Relaxed structures from a DFT study of these cases:
- the reaction MoCl5 → MoCl4* + Cl* at a full inhibitor layer of aniline (bound by aniline → C6H6N* + ½ H2; 1.9 per nm²), less one molecule per cell, on bare Ru(0001)
- MoCl5 adsorbed on a full inhibitor layer of aniline (bound by aniline → C6H6N* + ½ H2; 1.9 per nm²), less one molecule per cell, on bare Ru(0001)
- the reaction MoCl5 → MoCl4* + Cl* at a full inhibitor layer of aniline (bound by aniline → C6H6N* + ½ H2; 1.9 per nm²) on bare Ru(0001)
- MoCl5 adsorbed on a full inhibitor layer of aniline (bound by aniline → C6H6N* + ½ H2; 1.9 per nm²) on bare Ru(0001)

They can include metastable forms and reference structures, such as a clean host or a free molecule. Learned potentials proposed many of the starting structures, and made any amorphous part.

A slab (C18Cl5H18MoN3Ru100, net moment 0.3 μB), relaxed in r2SCAN+rVV10 with the first 50 atoms held:
145
Lattice="13.485 0 0 -6.7425 11.6784 0 0 0 25" pbc="T T F"
Ru 0 1.557 6
Ru 2.697 1.557 6
Ru 5.394 1.557 6
Ru 8.091 1.557 6
Ru 10.788 1.557 6
Ru -1.349 3.893 6
Ru 1.348 3.893 6
Ru 4.045 3.893 6
Ru 6.742 3.893 6
Ru 9.439 3.893 6
Ru -2.697 6.229 6
Ru 0 6.229 6
Ru 2.697 6.229 6
Ru 5.394 6.229 6
Ru 8.091 6.229 6
Ru -4.046 8.564 6
Ru -1.349 8.564 6
Ru 1.348 8.564 6
Ru 4.045 8.564 6
Ru 6.742 8.564 6
Ru -5.394 10.9 6
Ru -2.697 10.9 6
Ru 0 10.9 6
Ru 2.697 10.9 6
Ru 5.394 10.9 6
Ru 1.348 0.779 8.126
Ru 4.045 0.779 8.126
Ru 6.742 0.779 8.126
Ru 9.439 0.779 8.126
Ru 12.136 0.779 8.126
Ru 0 3.114 8.126
Ru 2.697 3.114 8.126
Ru 5.394 3.114 8.126
Ru 8.091 3.114 8.126
Ru 10.788 3.114 8.126
Ru -1.349 5.45 8.126
Ru 1.348 5.45 8.126
Ru 4.045 5.45 8.126
Ru 6.742 5.45 8.126
Ru 9.439 5.45 8.126
Ru -2.697 7.786 8.126
Ru 0 7.786 8.126
Ru 2.697 7.786 8.126
Ru 5.394 7.786 8.126
Ru 8.091 7.786 8.126
Ru -4.046 10.121 8.126
Ru -1.349 10.121 8.126
Ru 1.348 10.121 8.126
Ru 4.045 10.121 8.126
Ru 6.742 10.121 8.126
Ru 2.691 1.566 10.25
Ru 5.399 1.552 10.248
Ru -1.353 3.896 10.232
Ru 1.35 3.903 10.243
Ru -4.051 8.566 10.247
Ru -1.347 8.563 10.249
Ru 1.355 8.563 10.243
Ru -2.692 10.894 10.226
Ru 2.684 10.914 10.22
Ru 5.407 10.905 10.22
Ru 0.003 1.547 10.255
Ru 8.097 1.559 10.271
Ru 10.791 1.559 10.266
Ru 4.053 3.899 10.259
Ru 6.744 3.893 10.258
Ru 9.452 3.904 10.27
Ru -2.696 6.218 10.262
Ru -0.003 6.22 10.265
Ru 2.708 6.228 10.264
Ru 5.398 6.234 10.27
Ru 8.093 6.23 10.25
Ru 4.058 8.568 10.254
Ru 6.739 8.577 10.273
Ru -5.384 10.902 10.258
Ru -0.016 10.917 10.265
Ru 9.463 0.734 12.339
Ru 1.363 0.774 12.284
Ru 4.032 0.823 12.31
Ru 6.749 0.825 12.339
Ru 12.161 0.762 12.284
Ru 0.042 3.066 12.304
Ru 2.721 3.137 12.273
Ru 5.394 3.13 12.281
Ru 8.092 3.11 12.281
Ru 10.79 3.115 12.343
Ru 1.381 5.433 12.323
Ru 4.076 5.436 12.328
Ru 6.728 5.401 12.299
Ru 9.401 5.531 12.344
Ru 8.106 7.726 12.32
Ru -2.649 7.8 12.259
Ru 0.011 7.795 12.279
Ru 2.653 7.799 12.325
Ru -4.04 10.116 12.325
Ru 1.35 10.115 12.27
Ru 6.736 10.126 12.335
Ru 4.046 10.168 12.252
Ru -1.344 5.473 12.362
Ru 5.41 7.766 12.366
Ru -1.331 10.092 12.366
N 8.782 6.687 14.076
H 7.951 4.159 14.342
C 5.43 0.163 14.429
C 4.13 0.801 14.44
N 6.551 0.943 14.446
C -1.122 2.43 14.372
C 0.135 3.119 14.43
C 0.17 4.565 14.421
N 1.392 5.169 14.414
C -3.8 11.665 14.391
C 11.121 3.147 14.501
C -1.084 5.296 14.526
Cl 4.732 6.791 14.499
H -4.005 7.287 14.51
Cl 1.618 8.455 14.493
Mo 4.02 9.148 14.458
C -2.442 9.619 14.48
C -3.744 10.231 14.469
C -1.241 10.392 14.508
H 12.357 1.37 14.64
C -2.312 4.57 14.566
H 1.995 0.454 14.672
Cl 6.317 10.061 14.733
Cl 3.095 11.59 14.662
H 7.357 0.425 14.797
H 4.077 1.806 14.847
H 1.017 2.62 14.82
H 1.352 6.104 14.815
H -2.362 8.582 14.807
H 10.27 2.634 14.935
H 10.286 5.083 14.907
H -4.582 9.704 14.909
H -0.339 9.964 14.928
H -1.042 6.294 14.952
C 7.521 4.838 15.083
C 7.953 6.169 15.104
H 6.362 3.301 16.012
C 6.671 4.339 16.069
C 7.569 6.975 16.182
H 7.888 8.011 16.214
Cl 3.933 9.26 16.842
C 6.272 5.16 17.111
C 6.738 6.474 17.17
H 5.611 4.783 17.882
H 6.424 7.124 17.977

A slab (C18Cl5H18MoN3Ru100, net moment 0.5 μB), relaxed in r2SCAN+rVV10 with the first 50 atoms held:
145
Lattice="13.485 0 0 -6.7425 11.6784 0 0 0 25" pbc="T T F"
Ru 0 1.557 6
Ru 2.697 1.557 6
Ru 5.394 1.557 6
Ru 8.091 1.557 6
Ru 10.788 1.557 6
Ru -1.349 3.893 6
Ru 1.348 3.893 6
Ru 4.045 3.893 6
Ru 6.742 3.893 6
Ru 9.439 3.893 6
Ru -2.697 6.229 6
Ru 0 6.229 6
Ru 2.697 6.229 6
Ru 5.394 6.229 6
Ru 8.091 6.229 6
Ru -4.046 8.564 6
Ru -1.349 8.564 6
Ru 1.348 8.564 6
Ru 4.045 8.564 6
Ru 6.742 8.564 6
Ru -5.394 10.9 6
Ru -2.697 10.9 6
Ru 0 10.9 6
Ru 2.697 10.9 6
Ru 5.394 10.9 6
Ru 1.348 0.779 8.126
Ru 4.045 0.779 8.126
Ru 6.742 0.779 8.126
Ru 9.439 0.779 8.126
Ru 12.136 0.779 8.126
Ru 0 3.114 8.126
Ru 2.697 3.114 8.126
Ru 5.394 3.114 8.126
Ru 8.091 3.114 8.126
Ru 10.788 3.114 8.126
Ru -1.349 5.45 8.126
Ru 1.348 5.45 8.126
Ru 4.045 5.45 8.126
Ru 6.742 5.45 8.126
Ru 9.439 5.45 8.126
Ru -2.697 7.786 8.126
Ru 0 7.786 8.126
Ru 2.697 7.786 8.126
Ru 5.394 7.786 8.126
Ru 8.091 7.786 8.126
Ru -4.046 10.121 8.126
Ru -1.349 10.121 8.126
Ru 1.348 10.121 8.126
Ru 4.045 10.121 8.126
Ru 6.742 10.121 8.126
Ru 0.004 1.539 10.235
Ru -1.365 3.905 10.244
Ru 1.353 3.901 10.229
Ru -0.01 6.242 10.239
Ru 2.71 6.236 10.246
Ru 8.095 6.23 10.249
Ru -2.694 10.898 10.233
Ru 2.688 10.909 10.22
Ru 5.404 10.901 10.223
Ru 2.692 1.574 10.258
Ru 5.392 1.552 10.251
Ru 8.094 1.558 10.268
Ru 10.788 1.56 10.256
Ru 4.048 3.885 10.27
Ru 6.742 3.894 10.257
Ru 9.458 3.896 10.273
Ru -2.692 6.22 10.257
Ru 5.401 6.243 10.261
Ru -4.05 8.568 10.251
Ru -1.346 8.561 10.26
Ru 1.35 8.569 10.255
Ru 4.058 8.566 10.254
Ru 6.741 8.576 10.279
Ru -5.384 10.901 10.26
Ru -0.015 10.913 10.26
Ru 9.453 0.73 12.33
Ru 1.341 0.774 12.281
Ru 4.026 0.823 12.311
Ru 6.742 0.826 12.331
Ru 12.146 0.757 12.272
Ru 0.005 3.073 12.277
Ru 5.398 3.128 12.288
Ru 8.087 3.114 12.281
Ru 1.394 5.42 12.259
Ru 6.733 5.409 12.285
Ru 4.092 5.453 12.306
Ru 9.417 5.519 12.328
Ru 8.114 7.718 12.327
Ru -2.643 7.791 12.265
Ru 0.017 7.79 12.292
Ru 2.636 7.791 12.344
Ru -4.033 10.118 12.329
Ru 1.357 10.135 12.269
Ru 6.732 10.133 12.336
Ru 4.046 10.155 12.257
Ru 10.794 3.115 12.369
Ru 2.668 3.188 12.369
Ru -1.34 5.463 12.436
Ru 5.414 7.768 12.377
Ru -1.327 10.085 12.378
N 1.785 4.338 14.05
N 8.83 6.644 14.072
C 0.415 4.05 14.284
C 5.454 0.155 14.428
C 4.134 0.754 14.442
N 6.544 0.976 14.433
C 12.047 2.401 14.439
C -0.027 2.697 14.403
H 8.026 4.112 14.382
C -3.768 11.583 14.417
C 11.078 3.442 14.537
C -0.553 5.128 14.499
Cl 4.847 6.701 14.492
H -3.959 7.261 14.486
Mo 3.984 9.011 14.453
C -2.344 9.577 14.479
C -3.669 10.156 14.475
C -1.168 10.387 14.517
C -1.932 4.816 14.588
Cl 1.732 7.965 14.615
Cl 2.87 11.368 14.62
H 2.02 0.337 14.713
H 11.751 1.391 14.725
H 0.681 1.934 14.705
Cl 6.258 10.076 14.719
H 7.365 0.491 14.796
H 4.054 1.757 14.847
H 2.246 4.899 14.766
H -2.234 8.542 14.799
H -0.178 6.061 14.904
H -4.493 9.603 14.912
H -0.241 9.98 14.91
H 10.122 3.214 14.994
H -2.602 5.548 15.017
C 7.62 4.791 15.136
C 8.033 6.127 15.126
H 6.495 3.256 16.108
C 6.797 4.297 16.144
C 7.65 6.948 16.194
H 7.946 7.991 16.198
Cl 3.972 9.146 16.837
C 6.401 5.13 17.18
C 6.845 6.453 17.206
H 5.763 4.756 17.97
H 6.532 7.114 18.004

A slab (C18H18N3Ru100), relaxed in r2SCAN+rVV10 with the first 50 atoms held:
139
Lattice="13.485 0 0 -6.7425 11.6784 0 0 0 22.5" pbc="T T F"
Ru 0 1.557 6
Ru 2.697 1.557 6
Ru 5.394 1.557 6
Ru 8.091 1.557 6
Ru 10.788 1.557 6
Ru -1.349 3.893 6
Ru 1.348 3.893 6
Ru 4.045 3.893 6
Ru 6.742 3.893 6
Ru 9.439 3.893 6
Ru -2.697 6.229 6
Ru 0 6.229 6
Ru 2.697 6.229 6
Ru 5.394 6.229 6
Ru 8.091 6.229 6
Ru -4.046 8.564 6
Ru -1.349 8.564 6
Ru 1.348 8.564 6
Ru 4.045 8.564 6
Ru 6.742 8.564 6
Ru -5.394 10.9 6
Ru -2.697 10.9 6
Ru 0 10.9 6
Ru 2.697 10.9 6
Ru 5.394 10.9 6
Ru 1.348 0.779 8.126
Ru 4.045 0.779 8.126
Ru 6.742 0.779 8.126
Ru 9.439 0.779 8.126
Ru 12.136 0.779 8.126
Ru 0 3.114 8.126
Ru 2.697 3.114 8.126
Ru 5.394 3.114 8.126
Ru 8.091 3.114 8.126
Ru 10.788 3.114 8.126
Ru -1.349 5.45 8.126
Ru 1.348 5.45 8.126
Ru 4.045 5.45 8.126
Ru 6.742 5.45 8.126
Ru 9.439 5.45 8.126
Ru -2.697 7.786 8.126
Ru 0 7.786 8.126
Ru 2.697 7.786 8.126
Ru 5.394 7.786 8.126
Ru 8.091 7.786 8.126
Ru -4.046 10.121 8.126
Ru -1.349 10.121 8.126
Ru 1.348 10.121 8.126
Ru 4.045 10.121 8.126
Ru 6.742 10.121 8.126
Ru -0.006 1.541 10.232
Ru 10.787 1.558 10.246
Ru -1.365 3.904 10.241
Ru 1.349 3.9 10.223
Ru 6.742 3.86 10.214
Ru -0.005 6.239 10.244
Ru 8.114 6.247 10.22
Ru 5.373 6.253 10.222
Ru -4.034 8.583 10.246
Ru -1.336 8.559 10.243
Ru 4.048 8.561 10.234
Ru -2.693 10.905 10.231
Ru 8.097 1.544 10.264
Ru 2.693 1.573 10.259
Ru 5.393 1.558 10.26
Ru 4.041 3.888 10.264
Ru 9.458 3.904 10.276
Ru -2.692 6.22 10.267
Ru 2.705 6.239 10.257
Ru 1.348 8.573 10.258
Ru 6.733 8.577 10.255
Ru -5.392 10.908 10.254
Ru -0.003 10.907 10.267
Ru 2.698 10.906 10.26
Ru 5.39 10.895 10.263
Ru 6.777 5.437 12.203
Ru 9.449 0.748 12.294
Ru 12.122 0.726 12.295
Ru 1.321 0.767 12.287
Ru 4.033 0.825 12.32
Ru -0.016 3.064 12.26
Ru 8.098 3.095 12.285
Ru 5.417 3.162 12.333
Ru 1.383 5.445 12.289
Ru 9.41 5.542 12.334
Ru -2.64 7.8 12.283
Ru 0.062 7.783 12.29
Ru 2.672 7.815 12.294
Ru 8.124 7.779 12.288
Ru -4.05 10.13 12.33
Ru -1.308 10.077 12.35
Ru 1.401 10.114 12.296
Ru 4.062 10.097 12.304
Ru 6.715 10.149 12.297
Ru 6.773 0.798 12.371
Ru 10.777 3.097 12.396
Ru 2.622 3.174 12.363
Ru -1.344 5.478 12.415
Ru 4.071 5.487 12.372
Ru 5.459 7.787 12.386
N 8.42 6.611 14.033
N 1.615 4.384 14.111
C 7.123 6.042 14.245
C 0.246 4.123 14.305
C 6.996 4.619 14.287
C 4.176 0.673 14.45
C -0.203 2.772 14.398
C 5.718 3.948 14.408
C 5.938 6.914 14.38
C -2.485 9.483 14.426
C -3.775 11.573 14.431
N 6.601 0.739 14.511
C 11.862 2.492 14.468
H 7.907 4.038 14.478
C 4.561 4.811 14.528
C -0.699 5.214 14.507
C 4.659 6.224 14.527
C -3.764 10.143 14.475
C -1.257 10.22 14.497
C -1.281 11.67 14.452
C 10.919 3.552 14.551
C -2.085 4.923 14.566
H 2.045 0.393 14.723
H 0.502 2.017 14.726
H -2.447 8.423 14.693
H 7.39 0.148 14.774
H 11.559 1.497 14.786
H 1.993 5.047 14.785
H 4.141 1.664 14.885
H 5.725 2.993 14.929
H 3.675 4.342 14.927
H -0.31 6.153 14.887
H 3.832 6.801 14.929
H 8.845 7.034 14.857
H -4.621 9.619 14.883
H -0.362 9.738 14.879
H 9.949 3.349 14.989
H -2.759 5.677 14.95
H 6.076 7.83 14.956

A slab (C18H18N3Ru100), relaxed in r2SCAN+rVV10 with the first 50 atoms held:
139
Lattice="13.485 0 0 -6.7425 11.6784 0 0 0 22.5" pbc="T T F"
Ru 0 1.557 6
Ru 2.697 1.557 6
Ru 5.394 1.557 6
Ru 8.091 1.557 6
Ru 10.788 1.557 6
Ru -1.349 3.893 6
Ru 1.348 3.893 6
Ru 4.045 3.893 6
Ru 6.742 3.893 6
Ru 9.439 3.893 6
Ru -2.697 6.229 6
Ru 0 6.229 6
Ru 2.697 6.229 6
Ru 5.394 6.229 6
Ru 8.091 6.229 6
Ru -4.046 8.564 6
Ru -1.349 8.564 6
Ru 1.348 8.564 6
Ru 4.045 8.564 6
Ru 6.742 8.564 6
Ru -5.394 10.9 6
Ru -2.697 10.9 6
Ru 0 10.9 6
Ru 2.697 10.9 6
Ru 5.394 10.9 6
Ru 1.348 0.779 8.126
Ru 4.045 0.779 8.126
Ru 6.742 0.779 8.126
Ru 9.439 0.779 8.126
Ru 12.136 0.779 8.126
Ru 0 3.114 8.126
Ru 2.697 3.114 8.126
Ru 5.394 3.114 8.126
Ru 8.091 3.114 8.126
Ru 10.788 3.114 8.126
Ru -1.349 5.45 8.126
Ru 1.348 5.45 8.126
Ru 4.045 5.45 8.126
Ru 6.742 5.45 8.126
Ru 9.439 5.45 8.126
Ru -2.697 7.786 8.126
Ru 0 7.786 8.126
Ru 2.697 7.786 8.126
Ru 5.394 7.786 8.126
Ru 8.091 7.786 8.126
Ru -4.046 10.121 8.126
Ru -1.349 10.121 8.126
Ru 1.348 10.121 8.126
Ru 4.045 10.121 8.126
Ru 6.742 10.121 8.126
Ru 2.69 1.562 10.249
Ru -1.341 3.883 10.244
Ru 1.355 3.899 10.241
Ru 4.05 3.89 10.244
Ru 6.744 3.883 10.242
Ru 9.442 3.893 10.243
Ru 2.697 6.222 10.247
Ru 5.392 6.232 10.229
Ru 4.05 8.57 10.243
Ru -2.695 10.902 10.228
Ru 5.4 10.904 10.247
Ru -0.001 1.565 10.266
Ru 5.397 1.551 10.262
Ru 8.093 1.552 10.257
Ru 10.794 1.557 10.257
Ru -2.703 6.234 10.259
Ru 0.008 6.226 10.25
Ru 8.081 6.232 10.263
Ru -4.044 8.562 10.263
Ru -1.343 8.553 10.252
Ru 1.337 8.574 10.258
Ru 6.744 8.563 10.252
Ru -5.395 10.905 10.254
Ru -0.001 10.907 10.264
Ru 2.702 10.904 10.253
Ru 1.314 0.818 12.313
Ru 4.028 0.832 12.316
Ru 9.471 0.768 12.298
Ru 12.147 0.775 12.309
Ru 0.018 3.092 12.296
Ru 2.656 3.144 12.281
Ru 5.397 3.116 12.29
Ru 8.147 3.102 12.283
Ru 10.777 3.092 12.293
Ru -1.371 5.407 12.328
Ru 4.045 5.437 12.332
Ru 6.773 5.404 12.329
Ru 9.448 5.423 12.274
Ru 1.34 5.483 12.337
Ru -2.691 7.772 12.295
Ru 5.387 7.831 12.344
Ru 2.722 7.851 12.26
Ru -4.049 10.132 12.316
Ru -1.313 10.08 12.341
Ru 1.402 10.115 12.293
Ru 4.045 10.17 12.297
Ru 6.72 10.162 12.288
Ru 6.772 0.801 12.352
Ru 0.042 7.727 12.356
Ru 8.123 7.785 12.354
H -1.87 6.056 14.07
N 0.764 6.657 14.096
C 2.956 0.03 14.418
C 5.452 0.06 14.44
C 4.185 0.768 14.45
C 5.501 4.863 14.424
C -2.55 9.587 14.448
N 6.598 0.799 14.476
C 6.786 5.5 14.481
C 4.284 5.625 14.476
C 6.875 6.946 14.451
C 4.391 7.059 14.453
N 8.06 7.611 14.491
C 5.654 7.729 14.477
C -3.807 10.278 14.469
C -1.299 10.285 14.491
H 1.551 7.086 14.574
H 2.041 0.561 14.687
H 5.46 3.806 14.694
C -1.204 5.368 14.683
H 8.811 6.956 14.719
H -2.55 8.532 14.729
H 7.389 0.228 14.772
H 3.528 7.652 14.752
H -4.676 9.752 14.848
H 4.189 1.772 14.86
H 7.632 4.943 14.873
H 3.395 5.162 14.89
H 5.725 8.734 14.878
H -0.421 9.783 14.886
C 0.101 5.801 14.977
H 10.642 4.095 15.223
C -1.834 4.407 15.48
C 0.73 5.288 16.121
H 1.731 5.623 16.375
C -1.18 3.869 16.574
C 0.097 4.333 16.899
H -1.659 3.111 17.181
H 0.607 3.939 17.77

A slab (C18Cl5H18MoN3Ru100), relaxed in r2SCAN+rVV10 with the first 50 atoms held:
145
Lattice="13.485 0 0 -6.7425 11.6784 0 0 0 25" pbc="T T F"
Ru 0 1.557 6
Ru 2.697 1.557 6
Ru 5.394 1.557 6
Ru 8.091 1.557 6
Ru 10.788 1.557 6
Ru -1.349 3.893 6
Ru 1.348 3.893 6
Ru 4.045 3.893 6
Ru 6.742 3.893 6
Ru 9.439 3.893 6
Ru -2.697 6.229 6
Ru 0 6.229 6
Ru 2.697 6.229 6
Ru 5.394 6.229 6
Ru 8.091 6.229 6
Ru -4.046 8.564 6
Ru -1.349 8.564 6
Ru 1.348 8.564 6
Ru 4.045 8.564 6
Ru 6.742 8.564 6
Ru -5.394 10.9 6
Ru -2.697 10.9 6
Ru 0 10.9 6
Ru 2.697 10.9 6
Ru 5.394 10.9 6
Ru 1.348 0.779 8.126
Ru 4.045 0.779 8.126
Ru 6.742 0.779 8.126
Ru 9.439 0.779 8.126
Ru 12.136 0.779 8.126
Ru 0 3.114 8.126
Ru 2.697 3.114 8.126
Ru 5.394 3.114 8.126
Ru 8.091 3.114 8.126
Ru 10.788 3.114 8.126
Ru -1.349 5.45 8.126
Ru 1.348 5.45 8.126
Ru 4.045 5.45 8.126
Ru 6.742 5.45 8.126
Ru 9.439 5.45 8.126
Ru -2.697 7.786 8.126
Ru 0 7.786 8.126
Ru 2.697 7.786 8.126
Ru 5.394 7.786 8.126
Ru 8.091 7.786 8.126
Ru -4.046 10.121 8.126
Ru -1.349 10.121 8.126
Ru 1.348 10.121 8.126
Ru 4.045 10.121 8.126
Ru 6.742 10.121 8.126
Ru 5.392 1.547 10.248
Ru 8.081 1.548 10.238
Ru -0.008 1.56 10.221
Ru 2.699 1.553 10.239
Ru 10.8 1.551 10.237
Ru 1.348 3.917 10.242
Ru 6.731 3.884 10.231
Ru 9.44 3.914 10.229
Ru 5.399 6.229 10.232
Ru -1.351 8.558 10.247
Ru 1.354 8.57 10.225
Ru 4.06 8.551 10.214
Ru -2.697 10.892 10.234
Ru -1.343 3.902 10.26
Ru 4.048 3.895 10.252
Ru -2.701 6.232 10.258
Ru 0.003 6.23 10.265
Ru 2.7 6.217 10.256
Ru 8.083 6.237 10.26
Ru -4.048 8.571 10.261
Ru 6.736 8.576 10.287
Ru -5.404 10.896 10.292
Ru -0.002 10.907 10.256
Ru 2.708 10.911 10.255
Ru 5.394 10.907 10.265
Ru 8.128 3.1 12.24
Ru 1.328 0.825 12.271
Ru 4.048 0.798 12.291
Ru 6.748 0.802 12.324
Ru 9.437 0.805 12.325
Ru -0.002 3.102 12.284
Ru 2.675 3.108 12.271
Ru 5.394 3.116 12.286
Ru 10.771 3.134 12.291
Ru -1.352 5.436 12.335
Ru 6.786 5.375 12.334
Ru 9.468 5.477 12.271
Ru -2.693 7.784 12.283
Ru 0.052 7.815 12.28
Ru 2.687 7.806 12.269
Ru 5.396 7.762 12.32
Ru -4.028 10.124 12.345
Ru 1.376 10.097 12.291
Ru 3.995 10.077 12.348
Ru 12.123 0.885 12.398
Ru 4.059 5.447 12.36
Ru 1.329 5.456 12.365
Ru 8.106 7.773 12.353
Ru -1.32 10.078 12.373
Ru 6.774 10.113 12.433
H -1.255 6.449 13.994
Cl 1.307 2.407 14.249
Cl 9.356 2.487 14.231
Mo 4.835 11.204 14.167
Cl 1.46 8.523 14.256
C 5.472 0.078 14.429
C 4.139 0.634 14.431
N 6.551 0.912 14.43
C 5.829 4.447 14.378
N 1.194 5.455 14.386
C 6.847 6.726 14.436
C 5.516 7.313 14.443
C 4.508 5.02 14.491
C 6.983 5.292 14.474
C 4.372 6.429 14.505
N 7.95 7.532 14.456
C -2.242 9.46 14.475
C -3.574 10.001 14.503
C -1.117 10.325 14.523
C -3.72 11.406 14.484
H 5.97 3.39 14.629
C -1.195 5.515 14.64
H 8.765 6.982 14.728
H 2.07 0.125 14.791
H 7.385 0.438 14.781
H 7.924 4.866 14.808
H -2.1 8.426 14.788
H 4.019 1.627 14.853
H 3.722 4.377 14.87
H 2.047 5.296 14.905
H 3.444 6.863 14.854
H 5.423 8.268 14.942
H -4.378 9.38 14.878
H -0.174 9.967 14.905
H 10.18 5.488 15.027
Cl 6.813 10.313 14.963
C 0.106 5.213 15.139
C -2.328 5.212 15.416
Cl 3.458 11.456 16.019
C 0.197 4.623 16.423
C -2.217 4.577 16.631
H 1.18 4.39 16.819
C -0.935 4.3 17.134
H 10.387 4.314 17.201
H -0.834 3.821 18.101

A slab (C12Cl5H12MoN2Ru100, net moment 0.3 μB), relaxed in r2SCAN+rVV10 with the first 50 atoms held:
132
Lattice="13.485 0 0 -6.7425 11.6784 0 0 0 22.5" pbc="T T F"
Ru 0 1.557 6
Ru 2.697 1.557 6
Ru 5.394 1.557 6
Ru 8.091 1.557 6
Ru 10.788 1.557 6
Ru -1.349 3.893 6
Ru 1.348 3.893 6
Ru 4.045 3.893 6
Ru 6.742 3.893 6
Ru 9.439 3.893 6
Ru -2.697 6.229 6
Ru 0 6.229 6
Ru 2.697 6.229 6
Ru 5.394 6.229 6
Ru 8.091 6.229 6
Ru -4.046 8.564 6
Ru -1.349 8.564 6
Ru 1.348 8.564 6
Ru 4.045 8.564 6
Ru 6.742 8.564 6
Ru -5.394 10.9 6
Ru -2.697 10.9 6
Ru 0 10.9 6
Ru 2.697 10.9 6
Ru 5.394 10.9 6
Ru 1.348 0.779 8.126
Ru 4.045 0.779 8.126
Ru 6.742 0.779 8.126
Ru 9.439 0.779 8.126
Ru 12.136 0.779 8.126
Ru 0 3.114 8.126
Ru 2.697 3.114 8.126
Ru 5.394 3.114 8.126
Ru 8.091 3.114 8.126
Ru 10.788 3.114 8.126
Ru -1.349 5.45 8.126
Ru 1.348 5.45 8.126
Ru 4.045 5.45 8.126
Ru 6.742 5.45 8.126
Ru 9.439 5.45 8.126
Ru -2.697 7.786 8.126
Ru 0 7.786 8.126
Ru 2.697 7.786 8.126
Ru 5.394 7.786 8.126
Ru 8.091 7.786 8.126
Ru -4.046 10.121 8.126
Ru -1.349 10.121 8.126
Ru 1.348 10.121 8.126
Ru 4.045 10.121 8.126
Ru 6.742 10.121 8.126
Ru 10.797 1.539 10.24
Ru 2.682 1.56 10.242
Ru -1.331 3.897 10.241
Ru 1.348 3.899 10.229
Ru 9.419 3.908 10.191
Ru 5.393 6.227 10.23
Ru -1.347 8.555 10.242
Ru -2.697 10.899 10.221
Ru 5.396 10.902 10.246
Ru 8.09 1.549 10.258
Ru -0.021 1.572 10.292
Ru 5.393 1.55 10.262
Ru 4.055 3.892 10.258
Ru 6.744 3.881 10.269
Ru -2.694 6.231 10.263
Ru 0.017 6.224 10.258
Ru 2.7 6.232 10.261
Ru 8.085 6.233 10.285
Ru -4.045 8.558 10.263
Ru 1.347 8.568 10.257
Ru 4.042 8.567 10.251
Ru 6.748 8.56 10.26
Ru -5.396 10.91 10.25
Ru -0.003 10.904 10.258
Ru 2.705 10.901 10.259
Ru 10.814 3.105 12.222
Ru 1.353 0.789 12.281
Ru 4.02 0.822 12.317
Ru 6.745 0.779 12.347
Ru 9.42 0.764 12.316
Ru 2.694 3.136 12.263
Ru 5.393 3.107 12.299
Ru 8.145 3.085 12.295
Ru 4.033 5.437 12.339
Ru 6.768 5.406 12.34
Ru 9.499 5.43 12.303
Ru -1.346 5.503 12.317
Ru 1.349 5.463 12.291
Ru -2.667 7.781 12.291
Ru 0.043 7.767 12.286
Ru 2.653 7.822 12.31
Ru 5.387 7.818 12.319
Ru -4.057 10.127 12.326
Ru -1.327 10.085 12.324
Ru 1.388 10.092 12.287
Ru 4.032 10.125 12.289
Ru 6.733 10.12 12.275
Ru 12.155 0.751 12.425
Ru 0.032 3.123 12.426
Ru 8.103 7.786 12.359
C 2.896 0.038 14.426
C 5.388 0.014 14.431
N 6.546 0.731 14.45
Cl 9.268 2.078 14.438
C 5.515 4.815 14.444
C 4.3 6.954 14.436
C 6.792 6.954 14.442
C -2.657 9.568 14.443
C 4.139 0.75 14.452
Mo 11.73 2.69 14.5
Cl -2.559 5.173 14.46
C 4.266 5.523 14.492
C 6.77 5.505 14.49
C 5.536 7.685 14.452
N 7.954 7.664 14.482
C -1.387 10.241 14.475
C -3.894 10.286 14.483
H 1.993 0.586 14.705
H 5.523 3.758 14.719
H 3.393 7.491 14.715
H -2.674 8.513 14.726
H 7.326 0.158 14.774
Cl 12.329 0.364 14.789
Cl 0.587 3.324 14.758
H 8.716 7.047 14.767
H 4.168 1.75 14.871
H 3.396 5.035 14.917
H 7.642 4.99 14.882
H 5.556 8.682 14.881
H -0.525 9.724 14.885
H -4.776 9.781 14.858
Cl 11.365 2.952 16.831
